Relaxed surfaces of LiMg2Al9Te4Sb8 (I222)

Miller indices refer to the conventional cell with roughly a = 12.4 Å, b = 18.6 Å, c = 6.2 Å. A slab's termination, or an adsorbate's site, needn't be the most stable one. Unless it was free, the lattice is the bulk crystal's, which may come from another functional.

A (201) slab (45 Al, 5 Li, 10 Mg, 40 Sb and 20 Te atoms), relaxed in r2SCAN+rVV10:
120
Lattice="17.442 0 0 0 18.8639 0 0 0 23.174" pbc="T T F"
Sb 4.28 17.241 6.743
Te 17.395 17.014 6.919
Sb 13.012 4.747 6.95
Sb 0.024 4.822 6.966
Sb 8.686 4.756 6.977
Sb 13.144 11.188 7.049
Te 4.363 11.288 6.982
Sb 17.324 11.268 6.976
Te 13.142 17.05 6.99
Sb 8.72 17.428 6.995
Sb 4.407 4.762 7.057
Te 8.675 11.191 7.15
Li 6.461 9.715 7.484
Mg 2.137 9.863 7.615
Al 2.255 15.893 7.677
Al 6.483 16.088 7.653
Al 10.844 3.473 7.783
Al 2.185 3.612 7.825
Al 15.256 3.649 7.759
Mg 10.916 9.814 7.765
Al 15.28 9.89 7.764
Al 15.304 15.788 7.832
Al 10.792 16.014 7.806
Al 6.562 3.455 7.86
Al 13.098 6.12 9.248
Mg 4.311 18.643 9.2
Li 0.026 18.651 9.228
Te 15.38 1.556 9.348
Al 8.69 5.985 9.342
Al 0.024 6.226 9.29
Te 6.589 7.629 9.294
Sb 15.23 7.719 9.282
Al 4.33 12.409 9.305
Al 13.113 12.441 9.334
Al 8.695 12.564 9.317
Sb 6.475 14.041 9.318
Mg 13.138 18.76 9.317
Sb 10.877 1.447 9.418
Al 4.356 6.121 9.38
Te 10.846 7.583 9.425
Sb 2.229 7.731 9.386
Al 0.008 12.305 9.385
Sb 2.142 13.958 9.423
Al 8.722 18.763 9.364
Sb 6.536 1.411 9.506
Te 2.117 1.555 9.482
Sb 10.938 14.027 9.483
Sb 15.308 13.951 9.648
Al 6.565 15.616 11.449
Sb 13.085 4.622 11.509
Sb 17.409 4.672 11.525
Sb 4.334 10.896 11.509
Te 8.793 11.048 11.524
Sb 8.692 17.21 11.548
Al 10.915 3.016 11.587
Al 6.566 3.064 11.594
Al 15.264 3.064 11.58
Al 2.194 3.201 11.587
Sb 4.421 4.672 11.649
Al 2.194 9.273 11.587
Mg 6.58 9.28 11.57
Li 10.915 9.284 11.587
Mg 15.25 9.28 11.604
Te 13.037 11.048 11.65
Al 2.194 15.472 11.587
Al 10.915 15.697 11.587
Te 0.075 17.121 11.558
Te 4.313 17.121 11.616
Sb 13.138 17.21 11.626
Sb 8.745 4.622 11.665
Sb 0.054 10.896 11.665
Al 15.265 15.616 11.725
Sb 6.522 13.951 13.526
Sb 15.294 1.411 13.668
Te 2.271 1.555 13.692
Te 10.984 7.583 13.749
Sb 10.892 14.027 13.691
Sb 10.953 1.447 13.756
Te 6.45 1.556 13.827
Al 13.14 5.985 13.832
Al 0.032 6.121 13.794
Sb 2.159 7.731 13.788
Al 4.38 12.305 13.789
Al 8.717 12.441 13.84
Sb 2.246 13.958 13.751
Al 13.108 18.763 13.81
Al 8.733 6.12 13.926
Al 4.364 6.226 13.884
Te 15.241 7.629 13.88
Sb 6.6 7.719 13.892
Al 0.058 12.409 13.869
Al 13.135 12.564 13.857
Sb 15.355 14.041 13.856
Li 4.362 18.651 13.946
Mg 8.692 18.76 13.857
Mg 0.077 18.643 13.974
Al 15.268 3.455 15.314
Al 2.203 3.612 15.349
Al 6.526 15.788 15.342
Al 10.986 3.473 15.391
Al 6.574 3.649 15.415
Mg 10.914 9.814 15.409
Al 6.55 9.89 15.41
Al 11.038 16.014 15.368
Al 2.133 15.893 15.497
Al 15.348 16.088 15.521
Mg 2.251 9.863 15.559
Li 15.37 9.715 15.69
Te 13.155 11.191 16.024
Sb 17.423 4.762 16.117
Sb 8.686 11.188 16.125
Sb 8.818 4.747 16.224
Sb 4.364 4.822 16.208
Sb 13.144 4.756 16.197
Te 0.025 11.288 16.192
Sb 4.506 11.268 16.198
Te 8.688 17.05 16.184
Sb 13.11 17.428 16.179
Te 4.435 17.014 16.255
Sb 0.108 17.241 16.432

A (230) slab (45 Al, 5 Li, 10 Mg, 40 Sb and 20 Te atoms), relaxed in r2SCAN+rVV10:
120
Lattice="6.1862 0 0 0 52.7611 0 0 0 23.4209" pbc="T T F"
Te 1.363 11.128 6.931
Te 1.309 24.414 6.882
Sb 1.852 29.087 6.936
Sb 1.352 37.759 6.943
Sb 1.708 20.144 7.005
Sb 1.589 33.425 7.039
Sb 1.714 6.876 7.122
Sb 1.7 50.7 7.104
Te 1.704 15.874 7.202
Sb 1.705 42.104 7.208
Sb 1.553 46.454 7.182
Te 1.633 2.67 7.361
Li 0.215 13.536 7.43
Mg 0.33 26.903 7.621
Al 0.315 22.244 7.739
Mg 0.325 0.189 7.787
Al 0.464 31.15 7.756
Al 0.273 35.578 7.846
Al 0.32 8.978 7.871
Al 0.421 18.038 7.851
Al 0.328 39.962 7.919
Al 0.381 44.251 7.976
Al 0.295 48.661 7.965
Al 0.361 4.862 8.052
Li 2.846 24.626 9.168
Mg 2.865 11.362 9.25
Te 4.423 22.369 9.289
Al 2.971 29.031 9.335
Al 2.961 33.26 9.309
Mg 2.851 37.765 9.313
Te 4.53 13.66 9.392
Al 2.961 20.099 9.406
Sb 4.597 31.152 9.433
Sb 4.492 9.116 9.531
Al 2.996 15.818 9.508
Sb 4.575 17.971 9.491
Te 4.5 26.805 9.493
Te 4.452 35.463 9.542
Al 2.927 46.492 9.457
Al 2.897 50.868 9.47
Sb 4.457 0.297 9.59
Al 2.924 6.942 9.558
Sb 4.554 39.935 9.65
Al 3.003 42.106 9.559
Sb 4.498 44.318 9.626
Sb 4.425 48.683 9.616
Al 3.013 2.505 9.65
Sb 4.478 4.735 9.678
Sb 1.408 11.381 11.632
Al 6.07 13.555 11.603
Sb 1.383 15.796 11.639
Sb 1.511 20.213 11.631
Mg 6.065 22.471 11.599
Te 1.502 24.766 11.598
Sb 1.514 29.017 11.6
Al 6.115 31.17 11.626
Te 1.501 33.341 11.577
Al 6.093 0.311 11.71
Al 6.037 9.192 11.71
Al 6.093 18.073 11.71
Al 6.078 26.894 11.659
Li 6.096 35.572 11.71
Sb 1.383 2.588 11.782
Al 6.07 4.829 11.818
Sb 1.408 7.002 11.789
Te 1.501 37.804 11.844
Al 6.115 39.975 11.795
Sb 1.514 42.127 11.82
Al 6.078 44.251 11.762
Te 1.502 46.379 11.823
Mg 6.065 48.673 11.822
Sb 1.511 50.932 11.79
Sb 4.478 13.649 13.743
Al 3.013 15.879 13.77
Sb 4.457 18.086 13.831
Sb 4.425 22.462 13.805
Sb 4.498 26.827 13.795
Sb 4.554 31.209 13.771
Sb 4.575 0.412 13.93
Al 2.996 2.566 13.913
Sb 4.492 9.267 13.89
Al 2.924 11.442 13.863
Al 3.003 29.038 13.862
Te 4.452 35.682 13.879
Te 4.5 44.339 13.928
Te 4.53 4.724 14.029
Al 2.897 20.277 13.951
Al 2.927 24.652 13.963
Sb 4.597 39.993 13.988
Al 2.961 51.046 14.014
Mg 2.851 33.38 14.108
Al 2.961 37.884 14.112
Al 2.971 42.114 14.086
Te 4.423 48.775 14.132
Mg 2.865 7.022 14.171
Li 2.846 46.518 14.253
Al 0.361 13.522 15.369
Al 0.381 26.894 15.444
Al 0.32 9.405 15.55
Al 0.295 22.484 15.456
Al 0.328 31.183 15.502
Al 0.421 0.346 15.57
Mg 0.325 18.194 15.634
Al 0.273 35.566 15.575
Al 0.464 39.995 15.665
Al 0.315 48.901 15.682
Mg 0.33 44.242 15.8
Li 0.215 4.847 15.991
Te 1.633 15.714 16.06
Te 1.704 2.509 16.218
Sb 1.553 24.691 16.239
Sb 1.705 29.041 16.213
Sb 1.714 11.508 16.299
Sb 1.7 20.445 16.317
Sb 1.589 37.72 16.382
Sb 1.708 51.001 16.416
Te 1.363 7.256 16.49
Sb 1.352 33.386 16.478
Sb 1.852 42.058 16.485
Te 1.309 46.731 16.539

A (031) slab (27 Al, 3 Li, 6 Mg, 24 Sb and 12 Te atoms), relaxed in r2SCAN+rVV10 with the first 24 atoms held:
72
Lattice="12.2943 0 0 -6.1471 13.2313 0 0 0 25.5517" pbc="T T F"
Al 6.147 4.311 11.645
Sb -4.612 10.851 11.643
Te 1.449 10.972 11.593
Al 0 13.208 11.57
Sb 1.556 1.998 11.653
Sb 7.703 2.125 11.725
Sb 7.682 6.502 11.735
Li 0 8.677 11.689
Al 6.147 8.677 11.689
Al 6.147 13.043 11.733
Al 0 4.145 11.808
Te 1.449 6.382 11.785
Sb 4.591 4.195 13.83
Te -1.449 13.149 13.806
Al 3.029 2.029 13.863
Al 9.265 2.056 13.891
Al 3.118 6.405 13.897
Al 9.176 6.432 13.925
Sb 4.612 8.595 13.862
Mg -3.034 10.846 13.894
Mg 3.034 10.846 13.894
Sb 4.612 13.097 13.925
Sb -1.556 4.266 13.958
Te -1.449 8.543 13.982
Sb 7.65 6.512 6.874
Te 1.369 6.708 7.019
Sb -4.48 10.807 6.998
Sb 7.962 2.168 7.122
Sb 1.766 11.036 7.062
Te 1.707 1.907 7.202
Li 0.232 4.242 7.454
Al 6.571 4.329 7.804
Al 6.472 8.651 7.848
Al 0.415 8.923 7.802
Al -5.685 12.954 7.878
Al 0.515 13.219 7.853
Mg 9.073 6.443 9.299
Mg 2.892 6.485 9.333
Al -3.223 10.91 9.363
Al 3.077 10.982 9.413
Sb -1.587 13.062 9.449
Al 3.095 2.05 9.453
Al 9.198 2.129 9.491
Sb 4.557 4.258 9.482
Te -1.59 8.769 9.46
Te -1.457 4.239 9.575
Sb 4.494 8.737 9.585
Sb 4.59 13.173 9.558
Sb 1.47 1.962 16.029
Te 7.605 2.042 16.021
Al 6.192 4.286 15.972
Sb 1.505 6.339 16.025
Sb 7.703 6.465 16.135
Al 6.083 8.619 16.121
Sb -4.721 10.848 16.096
Al -0.061 4.15 16.217
Te 1.395 10.751 16.18
Al 6.028 13.035 16.207
Al -0.059 8.505 16.288
Li -0.146 13.027 16.31
Al 3.531 6.503 17.667
Al 3.55 10.755 17.724
Al -2.533 6.377 17.813
Al -2.763 10.757 17.804
Mg 3.42 1.913 17.912
Mg 9.687 2.076 17.88
Te 4.867 4.304 18.306
Sb 4.814 8.583 18.526
Sb 4.73 12.906 18.524
Sb -1.179 4.318 18.612
Sb -1.394 8.627 18.581
Te -1.53 12.837 18.698

A (120) slab (27 Al, 3 Li, 6 Mg, 24 Sb and 12 Te atoms), relaxed in r2SCAN+rVV10 with the first 30 atoms held:
72
Lattice="6.1862 0 0 0 30.991 0 0 0 27.3204" pbc="T T F"
Mg 0 3.271 11.5
Mg 3.093 18.83 11.452
Sb 1.601 5.487 11.795
Te 4.646 21.124 11.838
Al 0 7.617 12.05
Al 3.093 23.254 12.234
Sb 1.476 9.834 12.384
Sb 4.71 25.354 12.416
Al 6.167 12.028 12.677
Al 3.113 27.453 12.731
Te 4.634 29.669 12.877
Sb 1.492 14.178 13.025
Li 3.093 0.864 13.347
Al 0 16.359 13.347
Sb 1.492 18.541 13.668
Te 4.634 3.05 13.816
Al 3.113 5.266 13.963
Al 6.167 20.691 14.016
Sb 4.71 7.365 14.278
Sb 1.476 22.885 14.309
Al 3.093 9.465 14.459
Al 0 25.102 14.643
Te 4.646 11.595 14.855
Sb 1.601 27.232 14.898
Mg 3.093 13.889 15.242
Mg 0 29.448 15.193
Sb 4.694 16.105 15.537
Te 1.553 0.751 15.58
Al 3.093 18.235 15.792
Al 0 2.881 15.976
Sb 1.892 6.038 7.169
Te 1.786 10.659 8.012
Mg 0.516 8.187 8.191
Al 0.027 4.828 8.37
Sb 1.838 14.826 8.405
Al 0.476 12.701 9.017
Te 1.611 19.018 9.066
Sb 4.41 3.344 9.274
Al 0.487 16.775 9.533
Al 3.12 5.682 9.578
Sb 4.589 7.92 9.925
Li 0.319 21.229 9.87
Te 1.832 23.545 9.931
Al 3.118 10.085 10.275
Sb 1.907 27.793 10.323
Sb 4.578 12.295 10.57
Al 3.025 14.487 10.831
Al 0.586 25.621 10.831
Te 1.624 1.014 11.031
Sb 4.654 16.588 11.182
Al 0.553 29.775 11.349
Al 0.571 7.045 15.9
Sb 4.593 20.45 16.128
Sb 1.822 4.835 16.344
Al 3.112 22.648 16.426
Te 1.83 9.155 16.751
Li 0.331 11.461 16.814
Sb 4.591 24.819 16.76
Al 0.54 15.942 17.17
Al 3.028 26.945 17.183
Sb 4.668 29.158 17.482
Te 1.626 13.691 17.636
Al 0.508 20.015 17.662
Al 3.161 0.444 17.796
Sb 4.548 2.703 18.119
Sb 1.905 17.913 18.241
Al 6.116 0.683 18.357
Mg 0.46 24.57 18.54
Te 1.765 22.097 18.673
Al 0.647 28.756 19.026
Sb 1.953 26.597 19.588
Sb 1.744 30.94 20.017

A (010) slab (18 Al, 2 Li, 4 Mg, 16 Sb and 8 Te atoms), relaxed in r2SCAN+rVV10 with the first 28 atoms held:
48
Lattice="6.1862 0 0 0 12.2943 0 0 0 33.1839" pbc="T T F"
Sb 4.71 1.556 11.896
Sb 1.617 4.591 11.856
Sb 4.569 7.703 11.856
Sb 1.476 10.739 11.896
Al 0 6.147 13.278
Al 3.113 3.029 13.424
Al 3.074 9.265 13.424
Al 0 0 13.51
Te 4.634 4.698 14.888
Te 1.553 7.596 14.888
Sb 1.601 1.535 15.009
Sb 4.585 10.759 15.009
Al 3.093 0 16.592
Mg 0 3.113 16.592
Li 3.093 6.147 16.592
Mg 0 9.181 16.592
Sb 4.585 1.535 18.175
Sb 1.601 10.759 18.175
Te 1.553 4.698 18.295
Te 4.634 7.596 18.295
Al 0 0 19.674
Al 3.074 3.029 19.76
Al 3.113 9.265 19.76
Al 0 6.147 19.906
Sb 1.476 1.556 21.288
Sb 4.569 4.591 21.328
Sb 1.617 7.703 21.328
Sb 4.71 10.739 21.288
Li 0 0 7.864
Sb 4.436 4.352 8.635
Sb 1.75 7.942 8.635
Te 1.753 1.671 8.825
Al 0 6.147 8.818
Te 4.434 10.623 8.825
Al 3.093 6.147 10.241
Al 0.018 3.076 10.308
Al 6.168 9.218 10.308
Al 3.093 0 10.43
Al 3.093 0 22.833
Al 3.093 6.147 22.834
Al 0.128 3.154 22.889
Al 6.058 9.14 22.889
Te 4.772 1.546 24.413
Te 1.414 10.749 24.413
Sb 1.507 4.868 24.6
Sb 4.679 7.426 24.6
Mg 4.263 4.327 24.76
Mg 1.924 7.967 24.76
